Relaxed point defects in GeGa2Se2Si (R-3m)

Each is one defect in a periodic cell, named by the atoms that it adds and removes. Nearby atoms may have rearranged, and its site needn't be the most stable one. Unless it was free, the lattice is the bulk crystal's, which may come from another functional.

Se in place of one Ga atom (Ga27Ge14Se29Si14, charge -2, atomic moments summing to 0.6 μB), loosely relaxed in r2SCAN+rVV10:
84
Lattice="-7.6657 -6.6387 0 1.9164 -9.9581 0 -3.8329 -2.2129 22.2724" pbc="T T T"
Ge -5.736 -14.382 0.488
Ge -3.829 -11.064 0.477
Ge 0.007 -11.067 0.497
Ge -5.74 -7.745 0.495
Ge -1.909 -7.737 0.466
Ge -3.826 -4.425 0.468
Ge 0.012 -4.432 0.463
Ga -5.731 -14.402 2.917
Ga -3.834 -11.074 2.902
Ga -0.001 -11.07 2.927
Ga -5.747 -7.755 2.928
Ga -1.917 -7.739 2.886
Ga -3.824 -4.445 2.89
Ga 0.018 -4.447 2.883
Se -3.819 -13.283 4.011
Se -5.754 -9.978 4.013
Se -1.936 -9.94 3.993
Se 0.003 -6.651 4.001
Se -7.671 -6.65 4.037
Se -3.83 -6.642 4.012
Se -1.906 -3.352 3.979
Se -0.496 -11.398 6.739
Se -5.697 -14.219 7.115
Se -5.57 -7.848 7.07
Se -7.688 -11.025 7.277
Se -3.857 -11.037 7.316
Se -1.809 -7.747 7.272
Se -3.877 -4.555 7.28
Ga -2.002 -3.261 8.227
Ga -7.575 -13.272 8.325
Ga -3.839 -13.258 8.306
Ga -1.696 -10.001 8.294
Ga -5.754 -9.874 8.3
Ga -3.874 -6.771 8.295
Se -6.369 -16.527 8.748
Si -7.66 -13.26 10.734
Si -3.841 -13.248 10.716
Si -5.777 -9.908 10.712
Si -1.896 -9.932 10.711
Si -3.84 -6.643 10.697
Si -1.936 -3.264 10.657
Si -7.726 -6.563 10.934
Si -1.936 -5.487 11.438
Si -5.767 -12.124 11.497
Si -1.933 -12.137 11.494
Si -7.705 -8.826 11.523
Si -3.843 -8.842 11.493
Si -5.737 -5.492 11.508
Si -7.736 -15.423 11.64
Ga -1.953 -5.5 13.846
Ga -5.773 -12.14 13.888
Ga -1.942 -12.145 13.885
Ga -7.72 -8.84 13.905
Ga -3.853 -8.832 13.888
Ga -5.769 -5.505 13.895
Ga -7.755 -15.423 13.998
Se -5.772 -14.343 15.046
Se -7.714 -11.059 15.03
Se -3.862 -11.039 15.033
Se -5.793 -7.728 15.015
Se -3.857 -4.394 15.028
Se -9.635 -7.721 15.061
Se -2.015 -7.665 15.091
Se -7.636 -15.487 18.312
Se -9.562 -12.163 18.315
Se -5.726 -12.16 18.317
Se -1.896 -12.166 18.312
Se -7.648 -8.851 18.308
Se -3.81 -8.852 18.312
Se -5.721 -5.52 18.309
Ga -9.563 -14.38 19.424
Ga -5.729 -14.373 19.433
Ga -7.652 -11.058 19.436
Ga -3.815 -11.059 19.441
Ga -9.568 -7.742 19.432
Ga -5.737 -7.736 19.418
Ga -3.815 -4.416 19.439
Ge -9.558 -14.395 21.842
Ge -5.731 -7.747 21.836
Ge -5.73 -14.384 21.855
Ge -7.649 -11.069 21.856
Ge -3.808 -11.074 21.864
Ge -9.565 -7.755 21.854
Ge -3.813 -4.428 21.862

Se in place of one Ge atom (Ga28Ge13Se29Si14, charge +1, atomic moments summing to 0.6 μB), loosely relaxed in r2SCAN+rVV10:
84
Lattice="-7.6657 -6.6387 0 1.9164 -9.9581 0 -3.8329 -2.2129 22.2724" pbc="T T T"
Se -3.828 -4.459 0.437
Ge -5.752 -14.397 0.479
Ge -3.86 -11.12 0.487
Ge 0.003 -11.105 0.484
Ge -5.711 -7.772 0.474
Ge -1.926 -7.766 0.477
Ge -0.007 -4.407 0.472
Ga -5.748 -14.411 2.91
Ga -3.846 -11.104 2.92
Ga -0.008 -11.107 2.916
Ga -5.755 -7.765 2.905
Ga -1.935 -7.762 2.905
Ga -0.014 -4.453 2.903
Ga -3.87 -4.42 3.134
Se -5.77 -9.98 3.993
Se -1.931 -9.984 3.994
Se -7.68 -6.662 3.998
Se -0.018 -6.668 3.991
Se -3.944 -13.253 4.127
Se -3.852 -6.723 4.075
Se -1.861 -3.316 4.093
Se -5.744 -14.392 7.252
Se -7.653 -11.074 7.25
Se -3.823 -11.071 7.253
Se 0.008 -11.07 7.254
Se -5.745 -7.754 7.253
Se -1.908 -7.751 7.254
Se -3.825 -4.433 7.255
Ga -7.666 -13.281 8.37
Ga -3.836 -13.282 8.368
Ga -5.745 -9.964 8.37
Ga -1.915 -9.962 8.372
Ga -7.666 -6.642 8.371
Ga -3.835 -6.646 8.368
Ga -1.91 -3.326 8.367
Si -7.663 -13.289 10.76
Si -3.829 -13.29 10.758
Si -5.747 -9.971 10.759
Si -1.913 -9.969 10.761
Si -7.663 -6.653 10.76
Si -3.831 -6.653 10.759
Si -1.913 -3.333 10.757
Si -7.671 -15.499 11.524
Si -5.754 -12.181 11.524
Si -1.922 -12.18 11.522
Si -7.673 -8.862 11.525
Si -3.84 -8.862 11.525
Si -5.756 -5.542 11.523
Si -1.923 -5.542 11.523
Ga -7.67 -15.507 13.913
Ga -5.755 -12.191 13.913
Ga -1.92 -12.188 13.911
Ga -7.673 -8.871 13.914
Ga -3.838 -8.868 13.915
Ga -5.749 -5.552 13.913
Ga -1.92 -5.55 13.912
Se -5.758 -14.402 15.03
Se -7.677 -11.082 15.032
Se -3.845 -11.081 15.027
Se -9.594 -7.76 15.031
Se -5.763 -7.762 15.033
Se -1.928 -7.759 15.031
Se -3.842 -4.44 15.031
Se -7.66 -15.502 18.246
Se -3.794 -8.9 18.249
Se -5.713 -5.555 18.249
Se -9.569 -12.196 18.27
Se -5.724 -12.189 18.261
Se -1.914 -12.198 18.259
Se -7.651 -8.9 18.256
Ga -5.734 -14.427 19.314
Ga -9.564 -7.759 19.309
Ga -5.735 -7.776 19.304
Ga -9.586 -14.402 19.38
Ga -7.653 -11.112 19.385
Ga -3.822 -11.093 19.394
Ga -3.813 -4.44 19.383
Ge -5.747 -14.325 21.743
Ge -9.645 -7.811 21.738
Ge -5.644 -7.817 21.727
Ge -9.6 -14.417 21.81
Ge -7.634 -11.121 21.813
Ge -3.828 -11.103 21.83
Ge -3.808 -4.421 21.81

Se in place of one Si atom (Ga28Ge14Se29Si13, charge +2), relaxed in r2SCAN+rVV10:
84
Lattice="-7.6657 -6.6387 0 1.9164 -9.9581 0 -3.8329 -2.2129 22.2724" pbc="T T T"
Ge -5.754 -14.383 0.446
Ge -5.751 -7.745 0.444
Ge -3.838 -11.064 0.453
Ge -0.002 -11.063 0.451
Ge -1.921 -7.742 0.452
Ge -3.839 -4.426 0.452
Ge -0.002 -4.424 0.453
Ga -5.754 -14.386 2.873
Ga -3.836 -11.07 2.882
Ga -0.003 -11.067 2.877
Ga -1.922 -7.751 2.881
Ga -5.754 -7.747 2.871
Ga -3.836 -4.433 2.881
Ga -0.004 -4.431 2.882
Se -3.846 -13.282 4.002
Se -5.76 -9.957 3.999
Se -1.926 -9.962 4.003
Se -7.676 -6.639 4
Se -3.847 -6.645 4.002
Se -0.009 -6.643 4.002
Se -1.928 -3.318 4
Se -5.738 -14.344 7.223
Se -7.658 -11.073 7.207
Se -3.825 -11.072 7.218
Se -0.03 -11.082 7.223
Se -5.707 -7.767 7.216
Se -1.916 -7.743 7.203
Se -3.819 -4.423 7.208
Ga -7.662 -6.639 8.056
Ga -7.7 -13.271 8.328
Ga -3.796 -13.269 8.338
Ga -5.755 -9.991 8.328
Ga -1.949 -9.93 8.332
Ga -3.811 -6.614 8.326
Ga -1.906 -3.348 8.328
Si -7.658 -13.262 10.719
Si -3.842 -13.261 10.728
Si -5.714 -9.958 10.718
Si -1.927 -9.995 10.722
Si -3.811 -6.664 10.718
Se -7.659 -6.642 10.699
Si -1.929 -3.328 10.72
Si -1.921 -5.532 11.544
Si -7.779 -15.436 11.576
Si -5.764 -12.163 11.55
Si -1.923 -12.187 11.551
Si -7.663 -8.961 11.575
Si -3.825 -8.852 11.551
Si -5.66 -5.487 11.575
Ga -5.746 -12.174 13.946
Ga -1.932 -12.184 13.946
Ga -3.83 -8.868 13.947
Ga -1.92 -5.543 13.938
Ga -7.65 -15.514 13.979
Ga -7.666 -8.837 13.98
Ga -5.776 -5.561 13.98
Se -7.678 -11.063 15.031
Se -1.915 -7.754 15.035
Se -3.855 -4.445 15.031
Se -5.76 -14.387 15.057
Se -3.843 -11.071 15.054
Se -9.598 -7.759 15.057
Se -5.753 -7.757 15.065
Se -7.655 -15.489 18.278
Se -9.571 -12.168 18.271
Se -5.737 -12.17 18.276
Se -1.904 -12.173 18.276
Se -7.652 -8.851 18.278
Se -3.821 -8.848 18.279
Se -5.74 -5.53 18.279
Ga -9.577 -14.376 19.395
Ga -5.748 -14.38 19.402
Ga -7.659 -11.063 19.395
Ga -3.827 -11.063 19.396
Ga -9.578 -7.743 19.394
Ga -5.744 -7.739 19.4
Ga -3.827 -4.426 19.397
Ge -9.578 -14.384 21.824
Ge -5.745 -14.385 21.83
Ge -7.659 -11.068 21.824
Ge -3.831 -11.066 21.825
Ge -9.578 -7.746 21.822
Ge -5.744 -7.745 21.828
Ge -3.828 -4.428 21.825

Se in place of one Ge atom (Ga64Ge31Se65Si32, charge +2), relaxed in r2SCAN+rVV10:
192
Lattice="-15.3315 0 0 -7.6657 -13.2774 0 -7.6657 4.4258 22.2724" pbc="T T T"
Ge -19.166 -11.085 0.476
Ge -15.328 -11.071 0.477
Ge -11.489 -11.078 0.471
Ge -7.665 -11.097 0.464
Ge -17.243 -7.758 0.474
Ge -13.412 -7.759 0.473
Ge -9.557 -7.795 0.481
Ge -5.762 -7.805 0.485
Ge -15.324 -4.433 0.472
Ge -11.51 -4.408 0.481
Se -7.651 -4.433 0.488
Ge -3.811 -4.413 0.479
Ge -13.43 -1.115 0.464
Ge -9.627 -1.113 0.488
Ge -5.721 -1.111 0.483
Ge -1.913 -1.119 0.468
Ga -22.999 -11.085 2.886
Ga -19.158 -11.08 2.899
Ga -15.333 -11.068 2.899
Ga -11.505 -11.08 2.894
Ga -21.037 -7.791 2.901
Ga -17.239 -7.765 2.897
Ga -13.426 -7.767 2.895
Ga -9.622 -7.787 2.898
Ga -19.131 -4.47 2.896
Ga -11.537 -4.468 2.898
Ga -15.332 -4.446 2.895
Ga -17.25 -1.123 2.889
Ga -13.421 -1.122 2.886
Ga -9.589 -1.078 2.904
Ga -5.757 -1.08 2.9
Ga -7.669 -4.443 3.079
Se -21.083 -9.983 4.016
Se -17.249 -9.971 4.014
Se -13.415 -9.972 4.012
Se -9.582 -9.979 4.013
Se -19.16 -6.659 4.022
Se -15.332 -6.655 4.013
Se -11.504 -6.66 4.018
Se -7.662 -6.675 3.973
Se -17.252 -3.337 4.011
Se -13.414 -3.333 4.012
Se -9.602 -3.325 3.982
Se -5.735 -3.328 3.98
Se -15.335 -0.017 4.004
Se -11.508 -0.017 4.018
Se -7.671 -0.01 4.02
Se -3.836 -0.018 4.014
Se -22.994 -11.062 7.242
Se -19.162 -11.061 7.244
Se -15.329 -11.062 7.245
Se -11.496 -11.061 7.244
Se -21.08 -7.741 7.243
Se -17.245 -7.742 7.244
Se -13.412 -7.741 7.244
Se -9.577 -7.742 7.242
Se -19.163 -4.421 7.243
Se -15.329 -4.422 7.244
Se -11.494 -4.421 7.243
Se -7.663 -4.423 7.244
Se -17.245 -1.102 7.241
Se -13.412 -1.103 7.241
Se -9.58 -1.105 7.243
Se -5.746 -1.105 7.242
Ga -24.91 -9.955 8.36
Ga -21.079 -9.955 8.361
Ga -17.246 -9.954 8.362
Ga -13.412 -9.953 8.363
Ga -22.994 -6.636 8.363
Ga -19.162 -6.635 8.36
Ga -15.329 -6.634 8.362
Ga -11.495 -6.635 8.36
Ga -21.077 -3.314 8.363
Ga -17.245 -3.313 8.36
Ga -13.413 -3.313 8.36
Ga -9.58 -3.315 8.363
Ga -19.16 0.004 8.36
Ga -15.328 0.004 8.359
Ga -11.497 0.004 8.36
Ga -7.663 0.004 8.361
Si -24.913 -9.959 10.752
Si -21.081 -9.958 10.753
Si -17.248 -9.959 10.754
Si -13.414 -9.958 10.755
Si -22.997 -6.638 10.754
Si -19.164 -6.639 10.752
Si -15.331 -6.638 10.753
Si -11.497 -6.639 10.752
Si -21.081 -3.321 10.754
Si -17.248 -3.319 10.752
Si -13.414 -3.32 10.752
Si -9.582 -3.32 10.755
Si -19.164 0 10.752
Si -15.33 -0.001 10.75
Si -11.498 0 10.752
Si -7.665 -0.002 10.753
Si -22.998 -8.852 11.52
Si -19.166 -8.852 11.521
Si -15.333 -8.852 11.52
Si -11.498 -8.852 11.521
Si -21.08 -5.534 11.524
Si -17.249 -5.533 11.521
Si -13.414 -5.533 11.521
Si -9.583 -5.533 11.524
Si -19.166 -2.214 11.521
Si -15.332 -2.214 11.519
Si -11.5 -2.214 11.521
Si -7.667 -2.214 11.524
Si -17.248 1.105 11.519
Si -13.416 1.105 11.52
Si -9.582 1.104 11.521
Si -5.75 1.105 11.521
Ga -23 -8.856 13.913
Ga -19.167 -8.858 13.913
Ga -15.334 -8.859 13.912
Ga -11.501 -8.858 13.913
Ga -21.084 -5.539 13.916
Ga -17.251 -5.54 13.914
Ga -13.417 -5.539 13.913
Ga -9.584 -5.539 13.916
Ga -19.169 -2.221 13.913
Ga -15.334 -2.221 13.911
Ga -11.5 -2.22 13.913
Ga -7.668 -2.221 13.916
Ga -17.252 1.1 13.911
Ga -13.417 1.1 13.912
Ga -9.585 1.099 13.913
Ga -5.752 1.099 13.914
Se -24.916 -7.752 15.033
Se -21.084 -7.752 15.032
Se -17.25 -7.752 15.031
Se -13.418 -7.751 15.03
Se -23 -4.432 15.035
Se -19.166 -4.432 15.033
Se -15.334 -4.432 15.031
Se -11.501 -4.431 15.033
Se -21.083 -1.112 15.033
Se -17.25 -1.113 15.028
Se -13.418 -1.113 15.029
Se -9.585 -1.113 15.032
Se -19.167 2.207 15.032
Se -15.334 2.207 15.028
Se -11.502 2.207 15.032
Se -7.669 2.207 15.03
Se -26.819 -8.856 18.288
Se -22.991 -8.873 18.321
Se -19.161 -8.859 18.292
Se -15.325 -8.86 18.293
Se -24.902 -5.54 18.292
Se -21.073 -5.54 18.294
Se -17.246 -5.545 18.288
Se -13.399 -5.544 18.287
Se -22.989 -2.222 18.297
Se -19.144 -2.215 18.316
Se -15.324 -2.237 18.272
Se -11.502 -2.218 18.319
Se -21.081 1.092 18.292
Se -17.256 1.105 18.276
Se -13.4 1.102 18.281
Se -9.575 1.093 18.293
Ga -17.238 -7.757 19.409
Ga -13.411 -7.757 19.408
Ga -24.916 -7.747 19.412
Ga -21.064 -7.747 19.413
Ga -15.322 -4.46 19.391
Ga -22.988 -4.434 19.416
Ga -19.156 -4.444 19.409
Ga -11.489 -4.448 19.41
Ga -21.081 -1.11 19.414
Ga -17.215 -1.101 19.356
Ga -13.433 -1.105 19.357
Ga -9.566 -1.11 19.414
Ga -19.181 2.217 19.396
Ga -15.328 2.176 19.359
Ga -11.475 2.214 19.402
Ga -7.662 2.211 19.41
Ge -28.74 -7.759 21.831
Ge -17.248 -7.763 21.833
Ge -24.9 -7.747 21.834
Ge -21.083 -7.744 21.835
Ge -15.325 -4.469 21.814
Ge -26.81 -4.442 21.832
Ge -22.992 -4.435 21.84
Ge -19.167 -4.434 21.831
Ge -17.331 -1.176 21.804
Ge -13.311 -1.19 21.803
Ge -24.902 -1.127 21.836
Ge -21.074 -1.128 21.836
Ge -23.001 2.198 21.833
Ge -19.185 2.211 21.819
Ge -11.489 2.209 21.825
Ge -15.341 2.319 21.806

Si in place of one Ga atom (Ga63Ge32Se64Si33, charge +1), relaxed in r2SCAN+rVV10:
192
Lattice="-15.3315 0 0 -7.6657 -13.2774 0 -7.6657 4.4258 22.2724" pbc="T T T"
Ge -19.165 -11.065 0.447
Ge -15.331 -11.063 0.447
Ge -11.498 -11.065 0.447
Ge -7.667 -11.064 0.442
Ge -17.251 -7.743 0.444
Ge -13.417 -7.746 0.447
Ge -9.586 -7.744 0.447
Ge -5.751 -7.748 0.449
Ge -15.331 -4.425 0.447
Ge -11.499 -4.425 0.449
Ge -7.665 -4.426 0.445
Ge -3.832 -4.424 0.448
Ge -13.419 -1.105 0.439
Ge -9.584 -1.108 0.449
Ge -5.752 -1.103 0.447
Ge -1.918 -1.107 0.443
Ga -23 -11.067 2.861
Ga -19.169 -11.068 2.869
Ga -15.334 -11.068 2.867
Ga -11.5 -11.068 2.869
Ga -21.085 -7.748 2.869
Ga -17.253 -7.747 2.865
Ga -13.418 -7.748 2.867
Ga -9.585 -7.747 2.867
Ga -19.168 -4.427 2.869
Ga -15.335 -4.426 2.868
Ga -11.5 -4.428 2.869
Ga -7.669 -4.428 2.865
Ga -17.251 -1.11 2.862
Ga -13.419 -1.109 2.859
Ga -9.586 -1.111 2.869
Ga -5.753 -1.11 2.868
Se -21.088 -9.963 3.987
Se -17.252 -9.96 3.983
Se -13.417 -9.961 3.984
Se -9.581 -9.962 3.985
Se -19.168 -6.64 3.985
Se -15.335 -6.64 3.982
Se -11.502 -6.64 3.985
Se -7.669 -6.64 3.984
Se -17.251 -3.317 3.987
Se -13.418 -3.316 3.984
Se -9.584 -3.322 3.986
Se -5.753 -3.321 3.984
Se -15.335 -0.002 3.977
Se -11.506 -0.005 3.985
Se -7.669 -0.003 3.986
Se -3.833 -0.004 3.986
Se -15.335 -11.053 7.227
Se -11.511 -11.05 7.227
Se -19.158 -11.05 7.226
Se -21.088 -7.75 7.231
Se -9.578 -7.752 7.231
Se -17.248 -7.739 7.225
Se -13.421 -7.739 7.227
Se -19.155 -4.404 7.233
Se -15.331 -4.43 7.226
Se -11.51 -4.405 7.231
Se -7.667 -4.418 7.236
Se -9.6 -1.094 7.232
Se -5.735 -1.096 7.231
Se -22.998 -11.164 7.327
Se -17.16 -1.046 7.327
Se -13.51 -1.044 7.328
Ga -19.157 -6.633 8.349
Ga -11.509 -6.635 8.349
Ga -7.667 0.017 8.349
Ga -21.027 -9.935 8.383
Ga -17.236 -9.941 8.354
Ga -13.433 -9.941 8.355
Ga -9.639 -9.936 8.382
Ga -15.335 -6.648 8.355
Ga -7.667 -6.631 8.356
Ga -17.229 -3.366 8.383
Ga -13.432 -3.366 8.382
Ga -9.584 -3.309 8.356
Ga -5.749 -3.309 8.356
Si -15.336 0.008 8.365
Ga -11.463 0.052 8.382
Ga -3.874 0.051 8.383
Si -17.25 -9.952 10.746
Si -13.424 -9.951 10.747
Si -23.001 -6.629 10.747
Si -19.171 -6.632 10.741
Si -15.336 -6.638 10.747
Si -11.5 -6.632 10.742
Si -21.087 -3.316 10.747
Si -9.584 -3.316 10.747
Si -15.336 0.006 10.725
Si -7.67 0.002 10.742
Si -24.923 -9.943 10.763
Si -21.082 -9.944 10.764
Si -17.257 -3.322 10.765
Si -13.414 -3.323 10.764
Si -19.178 0.004 10.764
Si -11.495 0.004 10.764
Si -23.003 -8.84 11.523
Si -19.162 -8.842 11.524
Si -15.338 -8.848 11.527
Si -11.513 -8.842 11.525
Si -21.084 -5.528 11.521
Si -17.253 -5.539 11.524
Si -13.419 -5.539 11.525
Si -9.588 -5.528 11.521
Si -19.174 -2.212 11.524
Si -15.336 -2.212 11.505
Si -11.499 -2.212 11.524
Si -7.671 -2.208 11.522
Si -17.256 1.113 11.504
Si -13.417 1.113 11.506
Si -9.579 1.114 11.523
Si -5.764 1.115 11.525
Ga -15.338 -8.854 13.921
Ga -23.003 -8.845 13.917
Ga -19.167 -8.847 13.917
Ga -11.507 -8.847 13.918
Ga -21.088 -5.533 13.915
Ga -17.257 -5.54 13.917
Ga -13.418 -5.538 13.917
Ga -9.586 -5.533 13.915
Ga -19.177 -2.22 13.917
Ga -15.336 -2.195 13.907
Ga -11.498 -2.218 13.917
Ga -7.671 -2.218 13.915
Ga -17.239 1.096 13.906
Ga -13.437 1.096 13.908
Ga -9.584 1.105 13.916
Ga -5.762 1.102 13.917
Se -24.921 -7.745 15.032
Se -21.084 -7.745 15.031
Se -17.253 -7.746 15.038
Se -13.422 -7.746 15.038
Se -23.003 -4.427 15.031
Se -19.169 -4.43 15.031
Se -15.338 -4.411 15.007
Se -11.505 -4.429 15.03
Se -21.088 -1.107 15.032
Se -17.255 -1.108 15.024
Se -13.419 -1.108 15.026
Se -9.586 -1.106 15.03
Se -19.159 2.205 15.006
Se -15.338 2.214 15.025
Se -11.518 2.206 15.008
Se -7.672 2.211 15.036
Se -26.827 -8.849 18.291
Se -22.996 -8.848 18.292
Se -19.163 -8.849 18.291
Se -15.33 -8.848 18.29
Se -24.913 -5.529 18.293
Se -21.079 -5.528 18.291
Se -17.246 -5.528 18.29
Se -13.415 -5.527 18.289
Se -22.995 -2.209 18.293
Se -19.162 -2.209 18.292
Se -15.329 -2.209 18.293
Se -11.497 -2.209 18.292
Se -21.078 1.109 18.291
Se -17.247 1.11 18.291
Se -13.414 1.109 18.293
Se -9.583 1.111 18.289
Ga -24.912 -7.742 19.41
Ga -21.079 -7.741 19.407
Ga -17.246 -7.741 19.406
Ga -13.413 -7.74 19.404
Ga -22.996 -4.422 19.409
Ga -19.163 -4.422 19.407
Ga -15.33 -4.422 19.408
Ga -11.498 -4.422 19.407
Ga -21.078 -1.102 19.41
Ga -17.246 -1.102 19.408
Ga -13.413 -1.103 19.411
Ga -9.581 -1.101 19.407
Ga -19.163 2.217 19.409
Ga -15.33 2.217 19.409
Ga -11.498 2.217 19.409
Ga -7.665 2.217 19.405
Ge -28.745 -7.742 21.825
Ge -24.912 -7.746 21.832
Ge -21.08 -7.743 21.828
Ge -17.248 -7.745 21.827
Ge -26.831 -4.426 21.828
Ge -22.998 -4.425 21.831
Ge -19.165 -4.426 21.828
Ge -15.333 -4.423 21.83
Ge -24.912 -1.103 21.828
Ge -21.079 -1.107 21.831
Ge -17.247 -1.105 21.829
Ge -13.412 -1.108 21.833
Ge -22.999 2.212 21.825
Ge -19.164 2.213 21.83
Ge -15.331 2.214 21.83
Ge -11.501 2.214 21.83

One interstitial Ge atom (Ga64Ge33Se64Si32, charge +2), relaxed in r2SCAN+rVV10:
193
Lattice="-15.3315 0 0 -7.6657 -13.2774 0 -7.6657 4.4258 22.2724" pbc="T T T"
Ge -19.155 -11.063 0.348
Ge -15.325 -11.062 0.414
Ge -11.5 -11.064 0.416
Ge -7.67 -11.059 0.354
Ge -5.748 -7.754 0.403
Ge -17.246 -7.74 0.416
Ge -13.414 -7.746 0.416
Ge -9.586 -7.741 0.415
Ge -15.33 -4.429 0.415
Ge -11.495 -4.429 0.415
Ge -7.669 -4.43 0.424
Ge -3.825 -4.426 0.423
Ge -13.415 -1.114 0.355
Ge -9.587 -1.106 0.403
Ge -5.752 -1.098 0.422
Ge -1.91 -1.104 0.405
Ga -15.323 -11.066 2.836
Ga -11.505 -11.066 2.837
Ga -19.107 -11.038 2.752
Ga -7.719 -11.042 2.759
Ga -17.243 -7.744 2.837
Ga -13.416 -7.75 2.836
Ga -9.588 -7.743 2.837
Ga -5.747 -7.634 2.827
Ga -19.171 -4.422 2.845
Ga -15.334 -4.436 2.837
Ga -11.496 -4.437 2.836
Ga -7.656 -4.423 2.846
Ga -13.42 -1.169 2.76
Ga -9.484 -1.167 2.828
Ga -2.008 -1.164 2.828
Ga -5.749 -1.123 2.844
Se -21.076 -9.974 3.879
Se -15.321 0.004 3.89
Se -11.509 0.007 3.883
Se -17.253 -9.965 3.957
Se -13.414 -9.961 3.963
Se -9.575 -9.964 3.958
Se -19.156 -6.633 3.976
Se -15.332 -6.642 3.961
Se -11.5 -6.643 3.962
Se -7.673 -6.635 3.975
Se -17.249 -3.332 3.976
Se -13.414 -3.316 3.957
Se -9.58 -3.334 3.977
Se -5.747 -3.323 3.98
Se -7.655 0 3.974
Se -3.843 -0.001 3.972
Ge -21.057 -12.153 5.606
Se -15.319 -11.061 7.25
Se -13.412 -7.739 7.245
Se -9.582 -7.73 7.248
Se -15.336 -4.428 7.25
Se -11.49 -4.426 7.248
Se -22.988 -11.065 7.327
Se -19.177 -11.068 7.334
Se -11.506 -11.061 7.25
Se -21.078 -7.744 7.267
Se -17.244 -7.73 7.25
Se -19.161 -4.419 7.262
Se -7.663 -4.42 7.263
Se -17.243 -1.098 7.266
Se -13.413 -1.093 7.332
Se -9.584 -1.1 7.266
Se -5.748 -1.1 7.262
Ga -17.147 -9.896 8.395
Ga -13.412 -9.94 8.381
Ga -9.674 -9.896 8.395
Ga -22.998 -6.625 8.39
Ga -19.159 -6.623 8.391
Ga -15.318 -6.638 8.38
Ga -11.505 -6.637 8.379
Ga -13.413 -3.422 8.396
Ga -21.077 -3.312 8.389
Ga -17.25 -3.319 8.39
Ga -9.575 -3.322 8.391
Ga -19.171 0.005 8.39
Ga -7.656 0.005 8.391
Ga -21.086 -9.892 8.457
Ga -15.379 -0.022 8.454
Ga -11.446 -0.03 8.458
Si -24.91 -9.959 10.788
Si -17.255 -9.96 10.787
Si -13.416 -9.961 10.771
Si -21.084 -9.95 10.832
Si -22.999 -6.636 10.781
Si -19.163 -6.636 10.781
Si -15.336 -6.635 10.771
Si -11.497 -6.636 10.77
Si -21.082 -3.317 10.778
Si -17.249 -3.319 10.781
Si -13.416 -3.313 10.789
Si -9.584 -3.32 10.781
Si -19.166 0.003 10.781
Si -15.336 0 10.829
Si -11.495 -0.003 10.833
Si -7.665 0.002 10.781
Si -15.331 -8.85 11.54
Si -11.504 -8.85 11.542
Si -21.082 -5.531 11.547
Si -13.417 -5.536 11.542
Si -19.166 -2.212 11.546
Si -7.668 -2.213 11.547
Si -23.007 -8.841 11.57
Si -19.161 -8.843 11.567
Si -17.249 -5.532 11.552
Si -9.585 -5.533 11.552
Si -15.336 -2.221 11.566
Si -11.497 -2.224 11.57
Si -17.259 1.11 11.568
Si -13.417 1.108 11.577
Si -9.574 1.108 11.567
Si -5.751 1.108 11.552
Ga -26.833 -8.856 13.937
Ga -15.337 -8.856 13.935
Ga -24.917 -5.534 13.944
Ga -21.083 -5.532 13.939
Ga -17.25 -5.535 13.944
Ga -13.419 -5.534 13.937
Ga -22.998 -2.218 13.939
Ga -19.169 -2.217 13.938
Ga -21.083 1.102 13.943
Ga -23.007 -8.854 13.962
Ga -19.162 -8.855 13.96
Ga -15.332 -2.219 13.958
Ga -11.502 -2.22 13.962
Ga -17.256 1.108 13.961
Ga -13.418 1.103 13.969
Ga -9.582 1.107 13.96
Se -13.419 -7.749 15.042
Se -24.924 -7.746 15.06
Se -21.083 -7.743 15.057
Se -17.245 -7.747 15.059
Se -22.999 -4.429 15.054
Se -19.167 -4.428 15.054
Se -15.331 -4.432 15.059
Se -11.505 -4.434 15.06
Se -21.084 -1.111 15.054
Se -17.254 -1.111 15.057
Se -13.418 -1.111 15.071
Se -9.58 -1.111 15.059
Se -19.172 2.216 15.06
Se -15.337 2.211 15.071
Se -11.499 2.211 15.072
Se -7.664 2.215 15.057
Se -26.822 -8.852 18.247
Se -15.328 -8.85 18.247
Se -13.411 -5.526 18.247
Se -22.987 -8.856 18.253
Se -19.161 -8.854 18.255
Se -24.907 -5.529 18.26
Se -21.076 -5.528 18.261
Se -17.244 -5.529 18.259
Se -22.991 -2.21 18.26
Se -19.16 -2.211 18.26
Se -15.324 -2.204 18.255
Se -11.496 -2.205 18.254
Se -21.075 1.106 18.259
Se -17.236 1.106 18.253
Se -13.41 1.107 18.276
Se -9.583 1.109 18.255
Ga -13.409 -7.742 19.346
Ga -24.902 -7.749 19.355
Ga -21.074 -7.742 19.367
Ga -17.245 -7.746 19.358
Ga -22.991 -4.422 19.373
Ga -19.16 -4.422 19.374
Ga -15.325 -4.416 19.357
Ga -11.496 -4.417 19.356
Ga -21.075 -1.106 19.374
Ga -17.243 -1.105 19.369
Ga -13.409 -1.107 19.378
Ga -9.577 -1.103 19.368
Ga -19.152 2.213 19.355
Ga -15.328 2.216 19.376
Ga -11.491 2.217 19.377
Ga -7.666 2.214 19.356
Ge -28.745 -7.746 21.766
Ge -24.892 -7.75 21.775
Ge -21.077 -7.743 21.79
Ge -17.26 -7.747 21.778
Ge -26.82 -4.41 21.776
Ge -22.996 -4.423 21.795
Ge -19.164 -4.426 21.796
Ge -15.338 -4.409 21.777
Ge -24.911 -1.103 21.791
Ge -21.077 -1.107 21.797
Ge -17.245 -1.105 21.791
Ge -13.411 -1.1 21.806
Ge -23.005 2.2 21.776
Ge -19.154 2.2 21.775
Ge -15.325 2.209 21.803
Ge -11.505 2.213 21.804
